Relaxed point defects in SrBeSbH (P4/nmm)

Each is one defect in a periodic cell, named by the atoms that it adds and removes. Nearby atoms may have rearranged, and its site needn't be the most stable one. Unless it was free, the lattice is the bulk crystal's, which may come from another functional.

Sb in place of one Be atom (Be15H16Sb17Sr16, charge +1), relaxed in r2SCAN+rVV10:
64
Lattice="-8.279 -8.279 0 8.279 -8.279 0 0 -8.279 9.0955" pbc="T T T"
H -0.988 -15.522 0.055
H 1.063 -13.483 0.057
H -7.218 -9.281 0.055
H -3.143 -9.276 0.052
H -5.175 -7.241 0.117
H -1.085 -7.241 0.07
H -3.144 -5.206 0.053
Sr -3.094 -11.422 1.246
Sr 1.034 -11.328 1.249
Sr 5.188 -11.342 1.249
Sr 1.037 -3.143 1.248
Sr 1.051 -7.249 1.294
Sr 5.176 -7.242 1.296
Sr 1.061 -15.526 1.441
Sr -3.121 -7.243 1.436
Sb -1.079 -17.631 3.026
Sb -5.175 -13.505 3.015
Sb -1.079 -13.41 3.023
Sb -0.997 -9.349 3.027
Sb 3.106 -9.259 3.017
Sb -0.997 -5.135 3.027
Sb 3.104 -13.006 3.148
Sb -5.175 -9.757 3.148
Be -1.208 -15.519 4.378
Be -0.857 -7.242 4.387
Sb 3.104 -15.522 4.474
Be -7.207 -13.472 4.537
Be -3.148 -13.484 4.53
Be 1.071 -9.292 4.536
Be 5.133 -9.279 4.534
Be 3.114 -7.241 4.467
Be -1.031 -19.662 4.562
Be 0.907 -17.77 4.561
Be 0.905 -13.275 4.561
Be 5.295 -13.246 4.556
Be -1.03 -11.379 4.56
Be -2.983 -9.515 4.555
Be -5.172 -11.699 4.686
Be 3.11 -11.065 4.688
Sb -3.124 -15.52 6.01
Sb 0.73 -15.521 6.012
Sb 5.475 -15.519 6.015
Sb 1.067 -7.242 6.006
Sb 1.01 -19.723 6.086
Sb -3.074 -11.458 6.084
Sb 1.01 -11.319 6.084
Sb 5.205 -11.304 6.087
Sr 3.103 -17.595 7.678
Sr 3.105 -13.443 7.678
Sr -1.006 -21.721 7.832
Sr -5.187 -17.563 7.797
Sr -1.092 -17.587 7.84
Sr -5.179 -13.481 7.794
Sr -1.094 -13.455 7.837
Sr -0.997 -9.321 7.831
H 3.106 -19.63 9.032
H 1.053 -17.557 9.026
H 5.16 -17.563 9.033
H 3.11 -15.522 9.001
H 1.052 -13.486 9.025
H 5.161 -13.481 9.032
H 3.104 -11.412 9.031
H -1.031 -19.658 9.093
H -1.033 -11.383 9.093

Sr in place of one H atom (Be16H15Sb16Sr17, charge +3), relaxed in r2SCAN+rVV10:
64
Lattice="-8.279 -8.279 0 8.279 -8.279 0 0 -8.279 9.0955" pbc="T T T"
H -1.017 -15.524 0.103
H -1.054 -7.245 0.067
Sr 1.069 -11.408 1.279
Sr 5.116 -11.424 1.259
Sr -3.164 -11.337 1.261
Sr 1.071 -7.242 1.316
Sr 5.107 -7.242 1.306
Sr 1.067 -3.073 1.279
Sr -2.74 -7.24 1.778
Sr 0.654 -15.521 1.874
Sb 3.099 -13.52 3.019
Sb -5.18 -9.236 3.02
Sb -1.185 -17.643 3.072
Sb -5.191 -13.414 3.065
Sb -1.179 -13.384 3.071
Sb -0.922 -9.34 3.103
Sb 3.09 -9.344 3.064
Sb -0.927 -5.13 3.103
Be 0.958 -17.566 4.478
Be 0.961 -13.493 4.48
Be 5.213 -13.529 4.503
Be -1.061 -11.378 4.508
Be 3.086 -11.438 4.489
Be 7.212 -11.368 4.509
Be -5.193 -11.319 4.489
Be -3.063 -9.254 4.501
Be 3.076 -7.239 4.475
Be -1.141 -15.512 4.563
Be 3.118 -15.517 4.582
Be -7.197 -13.448 4.592
Be -3.172 -13.41 4.574
Be 5.105 -9.379 4.576
Be 1.085 -9.337 4.593
Be -0.968 -7.234 4.594
Sb 0.947 -19.568 5.962
Sb 0.974 -15.531 5.968
Sb 5.213 -15.531 6.021
Sb 0.951 -11.493 5.964
Sb 5.216 -11.51 5.97
Sb -3.06 -11.275 5.968
Sb -3.208 -15.532 6.052
Sb 1.12 -7.252 6.086
Sr -5.188 -13.064 7.248
Sr 3.092 -9.709 7.251
Sr 3.083 -17.541 7.725
Sr 3.083 -13.511 7.725
Sr -1.022 -21.782 7.826
Sr -1.091 -17.548 7.785
Sr -1.093 -13.502 7.785
Sr -1.024 -9.271 7.826
H 3.083 -19.667 8.985
H 3.084 -11.383 8.987
H 1.322 -22.038 9.092
H -1.049 -19.647 9.089
H 1.016 -17.591 9.07
H 5.148 -17.598 9.076
H -6.957 -17.29 9.093
H -3.427 -17.303 9.072
Sr -5.22 -15.524 9.069
H 3.085 -15.525 9.065
H -3.428 -13.744 9.071
H 1.015 -13.453 9.07
H 5.148 -13.446 9.077
H -1.048 -11.4 9.088

Sr in place of one Sb atom (Be16H16Sb15Sr17, charge +1), loosely relaxed in r2SCAN+rVV10:
64
Lattice="-8.279 -8.279 0 8.279 -8.279 0 0 -8.279 9.0955" pbc="T T T"
H 1.05 -13.455 0.009
H -1.003 -11.436 0.03
H -3.153 -9.268 0.04
H 7.243 -7.257 0.016
H -5.175 -7.224 0.029
H 1.018 -1.023 0.004
H 3.182 -11.445 0.103
H 5.242 -9.37 0.107
H -3.15 -5.124 0.099
H -1.093 -3.042 0.091
Sr -3.105 -11.428 1.257
Sr 1.046 -7.238 1.325
Sr 0.99 -3.078 1.337
Sr 1.054 -15.529 1.353
Sr 1.088 -11.425 1.366
Sr 5.218 -7.276 1.355
Sr -3.152 -7.177 1.401
Sr 5.198 -11.379 1.553
Sb -5.051 -9.463 2.837
Sb -1.157 -13.332 2.871
Sb -5.249 -13.53 3.013
Sb -0.98 -9.231 2.971
Sb 3.123 -9.346 3.098
Sb -1.058 -5.128 3.122
Sb -0.815 -17.363 3.384
Sb 2.871 -13.673 3.398
Be -3.147 -13.506 4.419
Be -5.229 -11.431 4.41
Be -0.98 -11.314 4.392
Be -3.072 -9.276 4.394
Be 1.018 -9.244 4.543
Be -0.963 -19.569 4.612
Be 1.549 -17.642 4.592
Be -3.04 -17.538 4.607
Be 3.13 -16.032 4.6
Be -1.064 -15.029 4.612
Be 5.094 -13.487 4.618
Be -7.259 -13.444 4.58
Be 0.544 -13.392 4.643
Be 3.068 -11.463 4.603
Be 3.088 -7.26 4.565
Be -0.99 -7.237 4.558
Sb -3.101 -11.377 5.817
Sb 5.192 -15.583 6.024
Sb -3.091 -15.478 6.039
Sb 5.186 -11.372 6.01
Sb 0.984 -11.33 6.025
Sb 1.046 -7.218 6.043
Sb 1.101 -19.621 6.068
Sr 1.002 -15.617 6.746
Sr 3.243 -13.308 7.684
Sr -1.217 -13.24 7.731
Sr -1.015 -21.761 7.783
Sr -1.219 -17.781 7.82
Sr 3.308 -17.785 7.758
Sr -5.22 -17.549 7.775
Sr -5.167 -13.458 7.77
Sr -1.016 -9.32 7.764
H -0.823 -15.516 8.709
H 2.866 -15.538 8.675
H 1.026 -13.657 8.685
H 1.047 -17.42 8.754
H 5.167 -13.506 9.067
H 3.065 -11.388 9.07

Sr in place of one Sb atom (Be16H16Sb15Sr17, charge +3), relaxed in r2SCAN+rVV10:
64
Lattice="-8.279 -8.279 0 8.279 -8.279 0 0 -8.279 9.0955" pbc="T T T"
H -3.024 -13.401 0.084
H -1.07 -11.461 0.095
H 3.138 -11.465 0.085
H -5.14 -11.298 0.087
H 5.253 -9.366 0.083
H -3.182 -9.33 0.1
H -3.188 -5.158 0.105
H -1.072 -3.024 0.097
Sr 1.03 -15.525 1.204
Sr 1.03 -11.414 1.327
Sr -3.144 -7.252 1.35
Sr 5.202 -7.243 1.284
Sr 1.036 -3.076 1.327
Sr -3.108 -11.381 1.483
Sr 5.169 -11.382 1.487
Sr 1.045 -7.245 1.508
Sb -1.007 -17.549 3.009
Sb -1.007 -13.504 3.014
Sb 3.034 -13.478 3.022
Sb -5.247 -9.291 3.026
Sb -5.181 -13.45 3.08
Sb -1.059 -9.315 3.095
Sb 3.097 -9.318 3.08
Sb -1.06 -5.177 3.093
Be 2.979 -15.522 4.402
Be 0.998 -13.63 4.45
Be -0.982 -19.599 4.509
Be -3.064 -17.554 4.515
Be 0.993 -17.406 4.455
Be -5.076 -15.523 4.534
Be -0.744 -15.529 4.457
Be -3.066 -13.486 4.518
Be 5.091 -13.489 4.537
Be -7.258 -13.381 4.525
Be -0.982 -11.451 4.512
Be 3.072 -11.434 4.528
Be -5.203 -11.335 4.53
Be 1.022 -9.387 4.527
Be -3.189 -9.277 4.54
Be -1.076 -7.245 4.543
Sb -3.095 -11.385 5.918
Sb 5.183 -11.378 5.913
Sb 1.036 -19.464 6.027
Sb -2.875 -15.52 5.998
Sb 4.955 -15.521 6.04
Sb 1.037 -11.582 6.029
Sb 1.053 -7.244 5.982
Sr 1.064 -15.519 7.11
Sr -1.033 -21.731 7.726
Sr -5.169 -17.579 7.739
Sr -5.178 -13.468 7.739
Sr -1.031 -9.311 7.729
Sr -1.266 -17.809 7.863
Sr 3.33 -17.824 7.864
Sr -1.256 -13.235 7.863
Sr 3.336 -13.22 7.865
H 1.038 -17.376 8.789
H -0.796 -15.523 8.785
H 2.893 -15.522 8.819
H 1.037 -13.664 8.794
H 1.035 -21.704 9.031
H -5.147 -15.523 9.048
H 7.214 -15.522 9.017
H 1.033 -9.344 9.031

Sr in place of one Sb atom (Be16H16Sb15Sr17, charge -1), loosely relaxed in r2SCAN+rVV10:
64
Lattice="-8.279 -8.279 0 8.279 -8.279 0 0 -8.279 9.0955" pbc="T T T"
H 1.021 -13.475 0.024
H 3.113 -11.401 0.008
H -5.184 -7.282 0.003
H -2.953 -13.395 0.095
H -5.126 -11.283 0.139
H -3.18 -5.155 0.084
H -1.074 -3.057 0.078
Sr 1.024 -15.542 1.345
Sr 1.038 -11.382 1.316
Sr 5.258 -7.284 1.331
Sr -3.14 -7.271 1.375
Sr 1.026 -3.047 1.443
Sr -3.011 -11.292 1.453
Sr 5.173 -11.32 1.469
Sr 1.028 -7.244 1.539
Sb -5.173 -13.442 2.999
Sb -1.002 -13.428 3.045
Sb 3.064 -13.42 3.014
Sb -5.228 -9.268 3.1
Sb 3.071 -9.298 3.091
Sb -1.047 -5.174 3.074
Sb -0.952 -17.498 3.225
Sb -1.003 -9.281 3.153
Be 0.979 -14.313 4.395
Be -0.952 -19.63 4.514
Be -3.106 -17.571 4.533
Be -3.088 -13.527 4.459
Be 5.086 -13.535 4.486
Be -0.933 -11.43 4.507
Be 3.044 -11.421 4.486
Be -5.25 -11.347 4.459
Be -3.18 -9.265 4.523
Be 3.085 -7.198 4.502
Be 2.892 -15.51 4.57
Be 1.05 -9.594 4.622
Be -1.083 -7.202 4.591
Be 1.048 -5.321 4.555
Be 0.966 -16.46 4.732
Be -0.912 -15.442 4.752
Sb -3.098 -11.428 5.88
Sb 5.15 -11.442 5.914
Sb 1.061 -19.788 5.956
Sb -3.145 -15.51 6.015
Sb 1.067 -11.748 6.029
Sb 1.037 -7.409 5.979
Sb 5.077 -15.511 6.054
Sr 1.144 -15.266 7.219
Sr -1.131 -17.744 7.504
Sr 3.207 -17.802 7.607
Sr -0.979 -21.772 7.715
Sr -1.024 -9.354 7.694
Sr -5.189 -17.611 7.759
Sr -5.239 -13.511 7.759
Sr -1.306 -13.268 7.81
Sr 3.362 -13.231 7.981
H 1.044 -17.354 8.777
H -0.822 -15.505 8.786
H 2.964 -15.51 8.904
H 1.044 -13.536 8.98
H -1.025 -19.631 9.054
H -3.046 -17.576 9.052
H 5.192 -17.631 9.075
H 7.249 -15.569 9.053
H 1.016 -9.346 9.07

Sr in place of one Sb atom (Be16H16Sb15Sr17, charge +2, atomic moments summing to 0.4 μB), relaxed in r2SCAN+rVV10:
64
Lattice="-8.279 -8.279 0 8.279 -8.279 0 0 -8.279 9.0955" pbc="T T T"
H -1.055 -11.427 0.05
H -3.007 -13.403 0.066
H 3.138 -11.462 0.087
H -5.138 -11.305 0.088
H 5.267 -9.361 0.063
H -3.156 -9.334 0.057
H -3.16 -5.155 0.06
H -1.055 -3.061 0.051
Sr 1.027 -15.525 1.227
Sr 1.026 -11.413 1.33
Sr -3.123 -7.247 1.318
Sr 5.222 -7.247 1.297
Sr 1.024 -3.071 1.328
Sr -3.073 -11.373 1.47
Sr 5.204 -11.385 1.467
Sr 1.044 -7.243 1.516
Sb 3.068 -13.496 3.009
Sb -5.215 -9.269 3.014
Sb -1 -17.526 3.068
Sb -5.178 -13.45 3.053
Sb -0.998 -13.523 3.07
Sb -1.041 -9.307 3.095
Sb 3.101 -9.315 3.055
Sb -1.041 -5.183 3.093
Be -0.985 -19.607 4.511
Be -3.082 -17.537 4.526
Be 1.047 -17.285 4.489
Be -5.134 -15.522 4.545
Be 2.825 -15.518 4.519
Be 1.059 -13.762 4.483
Be -3.082 -13.505 4.526
Be 5.104 -13.501 4.528
Be -7.238 -13.381 4.514
Be -0.986 -11.442 4.512
Be 3.068 -11.447 4.483
Be -5.21 -11.323 4.485
Be 1.041 -9.389 4.514
Be -3.176 -9.264 4.53
Be -0.807 -15.529 4.634
Be -1.131 -7.245 4.582
Sb -3.113 -11.384 5.911
Sb 5.166 -11.382 5.909
Sb 1.056 -19.446 6.009
Sb -3.033 -15.521 6.028
Sb 4.986 -15.52 6.038
Sb 1.056 -11.606 6.007
Sb 1.018 -7.246 5.979
Sr 1.135 -15.52 7.14
Sr -1.032 -21.726 7.695
Sr -5.192 -17.582 7.735
Sr -5.191 -13.464 7.734
Sr -1.035 -9.323 7.696
Sr -1.261 -17.775 7.777
Sr -1.262 -13.267 7.784
Sr 3.338 -17.81 7.871
Sr 3.337 -13.235 7.869
H 1.04 -17.388 8.807
H -0.822 -15.522 8.801
H 1.041 -13.654 8.812
H 2.936 -15.521 8.882
H 1.018 -21.707 9.032
H 7.228 -15.52 9.009
H 1.02 -9.339 9.032
H -5.168 -15.522 9.052

Be in place of one H atom (Be17H15Sb16Sr16, charge +1), loosely relaxed in r2SCAN+rVV10:
64
Lattice="-8.279 -8.279 0 8.279 -8.279 0 0 -8.279 9.0955" pbc="T T T"
H -0.978 -11.443 0.016
H 1.046 -9.321 0.015
H 5.158 -9.304 0.019
H 3.103 -7.243 0.017
H 1.047 -5.168 0.014
H 5.158 -5.185 0.019
H -0.978 -3.047 0.015
H -1.105 -15.523 0.123
Sr -3.179 -7.248 1.228
Sr -3.101 -11.377 1.311
Sr 5.177 -11.388 1.312
Sr 1.035 -7.246 1.343
Sr 1.044 -11.343 1.391
Sr 5.149 -7.244 1.403
Sr 1.045 -3.144 1.39
Sr 0.949 -15.525 1.823
Sb -1.057 -9.287 3.025
Sb -1.058 -5.203 3.024
Sb -1.067 -17.666 3.103
Sb -5.181 -13.429 3.071
Sb -1.069 -13.383 3.104
Sb 3.096 -13.43 3.086
Sb -5.184 -9.338 3.088
Sb 3.1 -9.337 3.073
Be -5.059 -15.522 4.478
Be 3.129 -15.522 4.547
Be 5.188 -13.471 4.538
Be 7.286 -11.467 4.542
Be -0.995 -11.301 4.543
Be 1.002 -9.37 4.521
Be -3.091 -9.297 4.538
Be -1.081 -7.244 4.491
Be 1.001 -5.12 4.521
Be 1.024 -17.625 4.597
Be -1.01 -15.523 4.55
Be -3.133 -13.429 4.568
Be 1.024 -13.424 4.596
Be -5.155 -11.38 4.585
Be 3.125 -11.387 4.585
Be 5.148 -9.338 4.568
Sb 1.091 -7.245 5.897
Sb -3.044 -15.522 6.002
Sb 1.058 -15.524 6.024
Sb 5.182 -15.523 6.016
Sb 5.234 -11.432 6.018
Sb -3.049 -11.334 6.02
Sb 1.03 -19.686 6.067
Sb 1.03 -11.363 6.065
Sr -5.052 -17.685 7.587
Sr -5.055 -13.365 7.588
Sr -1.082 -21.807 7.794
Sr -1.028 -17.608 7.774
Sr 3.111 -17.586 7.772
Sr 3.112 -13.46 7.77
Sr -1.028 -13.44 7.773
Sr -1.084 -9.239 7.792
Be -6.715 -15.524 8.278
H 1.117 -22.511 8.834
H -7.159 -16.813 8.831
H 3.059 -19.704 9.087
H -3.104 -17.614 9.054
H -1.039 -15.522 9.09
H -3.103 -13.431 9.053
H 3.058 -11.344 9.087

Be in place of one H atom (Be17H15Sb16Sr16, charge +3), relaxed in r2SCAN+rVV10:
64
Lattice="-8.279 -8.279 0 8.279 -8.279 0 0 -8.279 9.0955" pbc="T T T"
H -0.976 -11.436 0.013
H 1.042 -9.325 0.026
H -1.034 -7.246 0.026
H 3.119 -7.245 0.014
H 1.045 -5.152 0.027
H -0.977 -3.06 0.015
Sr -3.111 -11.358 1.303
Sr 5.164 -11.381 1.304
Sr 1.057 -7.24 1.336
Sr 5.159 -7.244 1.338
Sr 1.056 -11.324 1.411
Sr -3.029 -7.241 1.405
Sr 1.057 -3.13 1.403
Sr 1.012 -15.518 2.011
Sb -1.039 -9.288 3.05
Sb -1.041 -5.156 3.047
Sb -1.082 -17.608 3.107
Sb -5.174 -13.443 3.064
Sb -1.079 -13.396 3.103
Sb 3.133 -13.419 3.104
Sb -5.142 -9.309 3.108
Sb 3.107 -9.285 3.068
Be -5.07 -15.503 4.517
Be -7.263 -13.387 4.508
Be -5.171 -11.397 4.545
Be 7.248 -11.408 4.545
Be -1.028 -11.317 4.54
Be 3.107 -11.335 4.543
Be 1.018 -9.417 4.51
Be -1.126 -7.22 4.493
Be 1.025 -17.61 4.596
Be -1.032 -15.499 4.597
Be 3.132 -15.502 4.604
Be -3.149 -13.48 4.57
Be 1.024 -13.467 4.597
Be 5.208 -13.497 4.562
Be -3.066 -9.315 4.563
Be 5.129 -9.336 4.573
Sb 1.034 -7.268 5.894
Sb 1.03 -19.671 6.036
Sb 1.039 -15.539 6.045
Sb -3.096 -11.395 6.002
Sb 1.03 -11.412 6.035
Sb 5.18 -11.421 6.004
Sb -3.088 -15.543 6.064
Sb 5.185 -15.543 6.06
Sr -5.096 -17.703 7.54
Sr -5.1 -13.359 7.547
Sr -1.123 -21.648 7.627
Sr -1.125 -9.409 7.624
Sr -1.032 -17.588 7.805
Sr 3.091 -17.59 7.791
Sr -1.031 -13.473 7.804
Sr 3.088 -13.471 7.788
Be -7.449 -15.536 8.315
H -0.544 -23.803 8.808
H 1.346 -22.618 8.924
H -6.943 -16.74 8.922
H -3.062 -21.756 9.081
H 3.043 -19.737 9.078
H 5.217 -17.562 9.078
H -3.179 -17.534 9.072
H -3.18 -13.505 9.071
H 3.045 -11.319 9.083

Be in place of one H atom (Be17H15Sb16Sr16, charge +2, atomic moments summing to 0.2 μB), relaxed in r2SCAN+rVV10:
64
Lattice="-8.279 -8.279 0 8.279 -8.279 0 0 -8.279 9.0955" pbc="T T T"
H -0.986 -11.422 0.009
H 1.041 -9.324 0.019
H -1.033 -7.245 0.016
H 3.122 -7.244 0.02
H 1.042 -5.164 0.019
H -0.985 -3.067 0.008
Sr -3.102 -11.386 1.311
Sr 5.178 -11.377 1.311
Sr -3.071 -7.245 1.347
Sr 1.039 -7.247 1.347
Sr 1.043 -11.347 1.393
Sr 5.176 -7.246 1.363
Sr 1.041 -3.135 1.392
Sr 1.044 -15.523 1.944
Sb -1.05 -9.31 3.046
Sb -1.049 -5.174 3.044
Sb -1.072 -17.635 3.102
Sb -5.179 -13.451 3.066
Sb -1.073 -13.409 3.102
Sb 3.126 -13.42 3.097
Sb -5.152 -9.343 3.098
Sb 3.102 -9.311 3.067
Be -5.056 -15.52 4.511
Be -7.271 -13.377 4.514
Be 1.009 -9.395 4.514
Be -1.102 -7.241 4.479
Be 1.028 -17.613 4.597
Be -1.019 -15.521 4.577
Be 3.144 -15.52 4.577
Be -3.146 -13.462 4.571
Be 5.199 -13.462 4.563
Be 1.028 -13.439 4.596
Be -5.165 -11.408 4.559
Be 3.115 -11.355 4.558
Be 7.26 -11.431 4.556
Be -1.019 -11.332 4.555
Be -3.08 -9.312 4.565
Be 5.134 -9.312 4.571
Sb 1.048 -7.247 5.886
Sb -3.063 -15.526 6.04
Sb 1.056 -15.525 6.031
Sb 5.192 -15.525 6.04
Sb -3.094 -11.384 6.02
Sb 1.044 -11.385 6.05
Sb 5.186 -11.39 6.019
Sb 1.043 -19.667 6.052
Sr -1.098 -21.67 7.65
Sr -5.116 -17.626 7.642
Sr -5.116 -13.424 7.643
Sr -1.099 -9.38 7.65
Sr -1.017 -17.587 7.786
Sr 3.106 -17.593 7.777
Sr -1.019 -13.458 7.785
Sr 3.107 -13.453 7.774
Be -7.399 -15.524 8.313
H -0.565 -23.803 8.786
H 1.16 -22.471 8.9
H -7.119 -16.857 8.899
H -3.062 -21.764 9.089
H 3.062 -19.717 9.09
H -5.214 -19.61 9.09
H -3.12 -17.577 9.08
H 5.217 -17.56 9.088
H -3.121 -13.469 9.08

Be in place of one Sb atom (Be17H16Sb15Sr16, charge +1), loosely relaxed in r2SCAN+rVV10:
64
Lattice="-8.279 -8.279 0 8.279 -8.279 0 0 -8.279 9.0955" pbc="T T T"
H 1.046 -13.442 0
H 7.231 -7.261 -0.001
H -5.154 -7.241 0.01
H 3.14 -11.421 0.066
H 5.216 -9.349 0.064
H -3.135 -5.156 0.071
H -1.058 -3.073 0.064
Sr -3.085 -11.376 1.113
Sr 1.02 -15.533 1.27
Sr 1.048 -11.374 1.334
Sr 5.175 -7.252 1.32
Sr 1.035 -3.121 1.317
Sr 5.178 -11.362 1.4
Sr 1.023 -7.251 1.395
Sr -3.077 -7.231 1.353
Sb -1.203 -13.28 2.937
Sb -5.018 -9.499 2.936
Sb -5.23 -13.523 3.045
Sb 3.181 -9.415 3.143
Sb -0.994 -9.237 3.058
Sb -1.118 -5.056 3.157
Sb -0.766 -17.304 3.404
Sb 2.818 -13.724 3.399
Be -3.18 -13.435 4.499
Be -5.146 -11.475 4.5
Be -1.048 -11.294 4.501
Be -3.056 -9.348 4.509
Be 1.481 -17.64 4.633
Be 3.127 -16.003 4.638
Be -1.073 -15.054 4.641
Be 0.58 -13.402 4.641
Be 1.044 -9.306 4.558
Be 3.11 -7.273 4.562
Be -1.027 -7.201 4.572
Be 1.017 -5.173 4.566
Be -0.993 -19.536 4.667
Be -3.016 -17.574 4.661
Be 5.067 -13.465 4.667
Be 3.098 -11.506 4.659
Be 1.03 -15.531 5.015
Sb -3.099 -11.392 6.004
Sb 1.045 -7.242 6.042
Sb 1.11 -19.653 6.07
Sb 5.165 -15.576 6.051
Sb -3.099 -15.471 6.05
Sb 0.984 -11.384 6.061
Sb 5.184 -11.384 6.107
Sr -5.177 -17.592 7.745
Sr -1.001 -17.55 7.678
Sr 3.057 -13.496 7.677
Sr -1.031 -21.737 7.752
Sr 3.128 -17.638 7.786
Sr -5.165 -13.433 7.78
Sr -1.069 -13.418 7.779
Sr -1.052 -9.322 7.764
H -0.975 -19.621 9.02
H -3.06 -17.52 9.023
H 1.057 -17.531 9.038
H -0.985 -15.499 9.036
H 3.05 -15.54 9.049
H 1.017 -13.51 9.032
H 5.13 -13.51 9.017
H 3.043 -11.435 9.023
H 1.03 -9.333 9.089

Be in place of one Sb atom (Be17H16Sb15Sr16, charge -1), loosely relaxed in r2SCAN+rVV10:
64
Lattice="-8.279 -8.279 0 8.279 -8.279 0 0 -8.279 9.0955" pbc="T T T"
H -1.015 -15.558 0.02
H 1.005 -13.46 0.037
H 3.143 -11.344 -0.001
H -7.278 -9.29 0.019
H 5.211 -9.287 0.015
H -3.063 -5.129 0.003
H -1.02 -3.063 0.023
H -5.186 -7.277 0.056
Sr -3.062 -11.333 1.215
Sr 1.068 -11.332 1.339
Sr 5.198 -11.332 1.337
Sr -3.077 -7.191 1.349
Sr 5.2 -7.216 1.324
Sr 1.048 -3.06 1.34
Sr 1.04 -15.49 1.446
Sr 1.048 -7.214 1.382
Sb -5.158 -13.378 3.036
Sb 3.119 -13.358 3.038
Sb -5.084 -9.314 3.032
Sb -1.047 -13.296 3.079
Sb -0.991 -9.205 3.06
Sb 3.177 -9.223 3.099
Sb -1.011 -5.048 3.089
Sb -0.777 -17.321 3.53
Be 2.673 -15.592 4.544
Be -5.232 -15.406 4.53
Be -3.109 -13.515 4.544
Be 5.144 -13.488 4.507
Be -5.18 -11.334 4.522
Be 3.113 -11.342 4.507
Be -1.036 -11.246 4.525
Be -3.052 -9.386 4.522
Be 1.067 -9.449 4.545
Be -1.102 -7.141 4.528
Be 1.073 -5.303 4.526
Be 0.967 -13.948 4.568
Be -1 -19.601 4.663
Be -3.077 -17.619 4.675
Be 1.408 -17.751 4.787
Be -1.091 -15.111 4.816
Be 0.756 -15.86 5.431
Sb 5.049 -15.573 5.948
Sb 1.037 -11.55 5.954
Sb -3.114 -11.44 6.014
Sb 0.993 -7.351 5.989
Sb 1.088 -19.854 6.069
Sb -3.235 -15.52 6.071
Sb 5.158 -11.453 6.062
Sr -0.989 -17.547 7.577
Sr 3.059 -17.582 7.693
Sr -1.027 -13.491 7.713
Sr 3.083 -13.503 7.723
Sr -1.047 -9.326 7.709
Sr -1.039 -21.788 7.75
Sr -5.216 -17.629 7.759
Sr -5.197 -13.48 7.868
H -0.999 -19.648 9.022
H -3.074 -17.551 9.028
H 1.036 -13.474 9.045
H 1.034 -17.539 9.055
H -1.001 -15.526 9.059
H 3.087 -15.522 9.061
H 5.15 -13.469 9.071
H 3.093 -11.417 9.076

Be in place of one Sb atom (Be17H16Sb15Sr16, charge -3), loosely relaxed in r2SCAN+rVV10:
64
Lattice="-8.279 -8.279 0 8.279 -8.279 0 0 -8.279 9.0955" pbc="T T T"
H -1.005 -15.525 0.014
H 1.029 -13.495 0.003
H -7.249 -9.28 0.006
H -5.213 -7.248 0.02
Sr 1.03 -7.244 1.214
Sr -3.093 -11.385 1.287
Sr 1.032 -11.41 1.332
Sr 5.178 -11.389 1.287
Sr -3.132 -7.243 1.349
Sr 5.207 -7.249 1.341
Sr 1.027 -3.092 1.328
Sr 1.034 -15.516 1.473
Sb -5.203 -13.464 3.008
Sb -1.035 -9.294 3.026
Sb 3.075 -9.293 3.009
Sb -1.034 -5.189 3.02
Sb -1.035 -17.605 3.115
Sb -1.037 -13.437 3.125
Sb 3.076 -13.433 3.129
Sb -5.204 -9.325 3.121
Be -3.144 -13.481 4.503
Be 5.171 -13.489 4.513
Be -5.193 -11.414 4.503
Be -1 -11.355 4.511
Be 7.275 -11.404 4.504
Be 3.083 -11.343 4.508
Be -3.113 -9.309 4.515
Be 1.023 -9.347 4.518
Be 5.14 -9.317 4.501
Be -1.051 -7.237 4.507
Be 3.119 -7.236 4.482
Be 1.023 -5.184 4.513
Be 1.03 -17.161 4.821
Be -0.601 -15.535 4.824
Be 2.643 -15.539 4.837
Be 1.032 -13.911 4.828
Sb 1.038 -19.713 5.993
Sb -3.118 -15.539 5.972
Sb 5.193 -15.537 5.991
Sb -3.104 -11.397 5.996
Sb 1.04 -11.363 6.005
Sb 5.176 -11.398 5.997
Sb 1.043 -7.263 5.963
Be 1.026 -15.539 6.091
Sr -0.994 -17.545 7.622
Sr 3.036 -17.543 7.626
Sr -0.991 -13.525 7.621
Sr 3.04 -13.523 7.633
Sr -1.031 -21.761 7.735
Sr -5.189 -17.576 7.739
Sr -5.196 -13.483 7.735
Sr -1.042 -9.302 7.736
H -1.032 -19.667 9.05
H 3.088 -19.674 9.058
H -3.105 -17.586 9.055
H 1.025 -17.642 9.074
H 5.17 -17.586 9.061
H -1.094 -15.532 9.086
H 3.142 -15.529 9.082
H -3.114 -13.47 9.054
H 5.175 -13.468 9.053
H 1.029 -13.417 9.068
H -1.036 -11.395 9.054
H 3.094 -11.394 9.057
